Relaxed crystal structures

Ti2O3 (Im-3m), relaxed in r2SCAN:
{"group": "Im-3m", "cell": {"a": 8.203}, "sites": [["Ti", "12d", 0.25, 0, 0.5], ["Ti", "8c", 0.25, 0.25, 0.25], ["O", "6b", 0, 0.5, 0.5], ["O", "24h", 0, 0.2545, 0.2545]]}
